Relaxed point defects in Ti2CN (Fd-3m)

Each is one defect in a periodic cell, named by the atoms that it adds and removes. Nearby atoms may have rearranged, and its site needn't be the most stable one. Unless it was free, the lattice is the bulk crystal's, which may come from another functional.

Cu in place of one Ti atom (C24CuN24Ti47), relaxed in r2SCAN:
96
Lattice="8.5583 4.2791 -4.2791 4.2791 -8.5583 -4.2791 -8.5583 4.2791 -4.2791" pbc="T T T"
C 0.002 -2.136 -10.692
Ti 2.131 -2.138 -10.69
N 4.278 -2.139 -10.694
C 6.426 -0.072 -10.693
N 2.136 0.001 -10.693
Ti 4.29 0.012 -10.694
Ti 2.121 2.146 -10.687
C 4.204 2.146 -10.692
C -4.275 -4.273 -8.552
N -0.007 -4.27 -8.55
Ti 2.143 -4.269 -8.553
C 4.284 -4.276 -8.555
Ti 6.418 -4.276 -8.557
N 8.559 -4.277 -8.555
Ti 10.705 -4.28 -8.554
C -2.135 -2.134 -8.63
N 2.147 -2.135 -8.552
Ti 4.303 -2.141 -8.55
C 6.424 -2.138 -8.555
Ti 8.546 -2.128 -8.573
N 4.288 0.009 -8.565
Ti 6.43 0.025 -8.588
N -2.136 2.146 -8.556
C 2.139 2.139 -8.555
Ti 4.303 2.147 -8.585
N 0.004 4.282 -8.554
Ti 2.149 4.264 -8.57
Ti -0.001 6.429 -8.555
Ti -2.138 -4.27 -8.548
Ti -0.03 -2.131 -8.531
Ti -2.129 -0.03 -8.533
C -0.005 -0.004 -8.548
Ti 2.13 0.008 -8.543
Ti -0.009 2.134 -8.538
N 6.431 2.151 -8.465
Cu -2.382 -2.377 -6.657
Ti -0.026 -4.256 -6.411
N 2.147 -4.278 -6.416
Ti 4.301 -4.272 -6.423
C 6.421 -4.276 -6.417
Ti 8.543 -4.291 -6.406
N 0.098 -2.129 -6.407
Ti 2.174 -2.128 -6.41
C 4.296 -2.136 -6.414
Ti 6.423 -2.143 -6.422
N 8.562 -2.136 -6.416
Ti -4.254 -0.028 -6.411
Ti -0.023 -0.02 -6.415
C 2.147 0.003 -6.417
Ti 4.294 0.002 -6.412
N 6.425 0.002 -6.412
Ti 8.55 0.018 -6.428
N -2.13 0.093 -6.407
N -4.281 2.145 -6.416
C 0.004 2.143 -6.416
Ti 2.134 2.13 -6.425
N 4.28 2.143 -6.413
Ti 6.428 2.149 -6.39
Ti -2.134 2.17 -6.407
Ti -4.273 4.297 -6.422
C -2.138 4.295 -6.41
Ti -0.01 4.277 -6.406
N 2.144 4.279 -6.418
Ti 4.3 4.275 -6.429
Ti 2.149 6.406 -6.414
N 2.136 -6.416 -4.283
Ti 4.287 -6.417 -4.269
C -0.003 -4.271 -4.284
Ti 2.13 -4.267 -4.274
N 4.287 -4.286 -4.272
Ti -0.023 -2.139 -4.301
C 2.148 -2.138 -4.275
Ti 4.295 -2.133 -4.278
C -4.273 -0.006 -4.284
Ti -2.137 -0.02 -4.299
N 0.001 -0.001 -4.281
Ti 2.146 -0.013 -4.295
C 4.283 0.004 -4.276
Ti 6.419 0.019 -4.26
N -6.416 2.136 -4.285
Ti -4.266 2.132 -4.273
C -2.139 2.145 -4.274
Ti -0.017 2.146 -4.292
N 2.142 2.141 -4.279
Ti 4.293 2.135 -4.271
C 6.422 2.146 -4.263
Ti 2.135 -2.149 -2.152
Ti -2.147 2.135 -2.151
Ti 2.146 2.143 -2.153
C 2.139 -4.275 -2.14
C 0.006 -2.136 -2.135
C -2.136 0.005 -2.136
Ti -0.009 -0.007 -2.135
N 2.141 -0.005 -2.143
C -4.274 2.139 -2.142
N -0.005 2.14 -2.143

Cu in place of one C atom (C23CuN24Ti48), relaxed in r2SCAN:
96
Lattice="8.5583 4.2791 -4.2791 4.2791 -8.5583 -4.2791 -8.5583 4.2791 -4.2791" pbc="T T T"
N 4.28 -2.148 -10.688
Ti 6.421 -2.119 -10.698
N 2.129 0.003 -10.686
C 6.419 -0.003 -10.696
Ti 2.157 2.14 -10.697
C 4.278 2.137 -10.7
Ti 4.277 -0.002 -10.504
Ti 10.503 -4.277 -8.551
C -2.138 -2.138 -8.559
Ti 0.002 -2.118 -8.565
N 2.14 -2.139 -8.55
C 6.416 -2.141 -8.556
Ti 8.547 -2.111 -8.558
Ti -2.108 -0.003 -8.565
C -0.002 0.003 -8.554
Ti 2.105 0.004 -8.55
Ti 6.446 -0.003 -8.556
Ti 0.004 2.144 -8.555
C 2.137 2.138 -8.552
Ti 4.27 2.165 -8.558
N 0.001 4.248 -8.561
Ti 2.169 4.267 -8.565
Ti 0.008 6.226 -8.556
N 2.149 6.408 -8.556
Ti 6.433 -4.276 -8.549
Ti 4.289 -2.172 -8.545
N 4.281 0.002 -8.527
Ti 4.282 -4.267 -6.451
Ti 6.419 -6.421 -6.401
Ti 0.005 -4.278 -6.394
N 2.141 -4.277 -6.42
C 6.416 -4.274 -6.419
Ti 8.545 -4.287 -6.394
Ti -2.159 -2.158 -6.441
N 0.002 -2.137 -6.419
Ti 2.149 -2.128 -6.409
C 4.28 -2.138 -6.417
Ti 6.41 -2.149 -6.423
N 8.553 -2.139 -6.415
Ti -4.282 0 -6.394
N -2.14 0.007 -6.419
Ti 0.007 0.003 -6.415
C 2.14 0 -6.419
Ti 4.272 -0.003 -6.422
N 6.419 -0.007 -6.418
Ti 8.562 0 -6.444
N -4.274 2.139 -6.422
Ti -2.13 2.149 -6.414
C -0.001 2.138 -6.42
Ti 2.13 2.128 -6.429
N 4.277 2.137 -6.418
Ti 6.438 2.158 -6.397
Ti -4.266 4.287 -6.443
C -2.137 4.274 -6.418
Ti -0.002 4.267 -6.386
N 2.138 4.277 -6.417
Ti 4.274 4.278 -6.444
Ti -2.14 6.421 -6.437
N 2.131 -6.408 -4.281
Ti 4.271 -6.226 -4.281
C -0.001 -4.278 -4.279
Ti 2.11 -4.267 -4.272
N 4.278 -4.248 -4.277
Ti 0.009 -2.165 -4.279
N -2.14 -2.14 -4.279
C 2.142 -2.138 -4.285
Ti 4.275 -2.144 -4.282
N 6.419 -2.14 -4.279
C -4.278 -0.001 -4.279
Ti -2.167 0.003 -4.282
N -0.002 -0.002 -4.31
Ti 2.175 -0.004 -4.287
C 4.281 -0.003 -4.283
Ti 6.387 0.003 -4.272
Ti -4.267 2.111 -4.28
C -2.137 2.141 -4.281
N 2.139 2.139 -4.287
Ti 4.277 2.118 -4.273
C 6.417 2.138 -4.279
Ti -0.01 2.172 -4.292
Ti -6.224 4.277 -4.287
N -4.246 4.28 -4.279
Ti -2.154 4.276 -4.288
C 0 4.279 -4.279
N 4.246 4.279 -4.279
Ti 0.002 0.002 -2.333
N 2.151 -0.003 -2.152
C 2.14 -4.279 -2.14
C 0.001 -2.137 -2.137
Ti 2.123 -2.14 -2.14
C -2.14 0.003 -2.141
C -4.279 2.14 -2.14
Ti -2.142 2.119 -2.14
N 0 2.148 -2.149
C 4.279 2.14 -2.14
Cu 0 0 0

Cu in place of one N atom (C24CuN23Ti48), relaxed in r2SCAN:
96
Lattice="8.5583 4.2791 -4.2791 4.2791 -8.5583 -4.2791 -8.5583 4.2791 -4.2791" pbc="T T T"
C 4.281 0.002 -12.799
N 4.278 -2.138 -10.695
Ti 6.423 -2.131 -10.687
N 2.14 0 -10.698
Ti 4.282 0.008 -10.705
C 6.416 -0.007 -10.695
Ti 2.145 2.143 -10.689
C 4.273 2.137 -10.696
Ti 6.438 -4.266 -8.553
C 4.28 -4.24 -8.556
Ti -0.004 -2.153 -8.572
C -2.14 -2.14 -8.558
N 2.141 -2.139 -8.566
C 6.419 -2.14 -8.558
Ti 8.553 -2.134 -8.568
N 10.696 -2.14 -8.55
Ti -2.155 -0.007 -8.574
C -0.002 -0.002 -8.597
Ti 2.154 0.007 -8.555
N 4.276 0.002 -8.556
Ti 6.399 -0.013 -8.563
C 8.557 -0.039 -8.561
C 2.134 2.139 -8.562
Ti 4.26 2.128 -8.562
N 6.403 2.124 -8.563
Ti 0.003 2.153 -8.56
N 0 4.279 -8.558
Ti 2.15 4.272 -8.56
C 4.239 4.277 -8.561
Ti -0.003 6.405 -8.557
N 2.137 6.417 -8.555
Ti -2.124 -4.272 -8.542
Ti 4.285 -2.145 -8.549
Ti -0.014 -0.013 -6.6
N 4.28 -6.407 -6.407
Ti -0.008 -4.294 -6.434
N 2.14 -4.279 -6.419
Ti 4.287 -4.264 -6.403
C 6.421 -4.272 -6.421
Ti 8.556 -4.288 -6.411
N -0.001 -2.151 -6.43
Ti -2.143 -2.141 -6.418
Ti 2.139 -2.115 -6.397
C 4.282 -2.135 -6.42
Ti 6.414 -2.148 -6.43
N 8.56 -2.142 -6.421
Ti -4.297 -0.01 -6.433
N -2.154 0.001 -6.434
C 2.144 -0.001 -6.423
Ti 4.283 -0.004 -6.424
N 6.421 -0.008 -6.418
Ti 8.568 -0.003 -6.405
C 10.693 -0.002 -6.419
N -4.279 2.14 -6.419
Ti -2.119 2.136 -6.394
C -0.001 2.144 -6.422
Ti 2.118 2.118 -6.413
N 4.279 2.14 -6.419
C 8.559 2.135 -6.415
Ti 6.441 2.161 -6.424
Ti -4.261 4.289 -6.404
C -2.134 4.281 -6.418
Ti -0.01 4.283 -6.432
N 2.137 4.287 -6.42
Ti 4.275 4.283 -6.414
C 6.414 4.28 -6.415
C -4.273 6.422 -6.421
Ti -2.145 6.415 -6.428
C 4.276 6.415 -6.418
Ti 4.283 -6.405 -4.266
Ti 2.15 -4.282 -4.277
N 4.278 -4.278 -4.279
Ti -0.009 -2.321 -4.292
C 2.144 -2.145 -4.278
Ti 4.286 -2.147 -4.289
N 6.421 -2.138 -4.282
Ti -2.323 -0.014 -4.289
Cu 0 0 -4.279
Ti 2.323 0.014 -4.27
C 4.32 0.002 -4.277
Ti 6.408 0.008 -4.277
Ti -4.286 2.147 -4.269
C -2.144 2.145 -4.28
C 6.425 2.14 -4.276
N 2.155 2.155 -4.275
Ti 4.298 2.151 -4.276
Ti 0.009 2.321 -4.266
N -4.278 4.278 -4.279
Ti -2.15 4.282 -4.282
N 4.282 4.278 -4.282
Ti 6.404 4.272 -4.283
Ti 2.119 -2.136 -2.165
Ti -2.139 2.115 -2.161
N 2.154 -0.001 -2.124
Ti 2.143 2.141 -2.14
Ti 0.014 0.013 -1.959
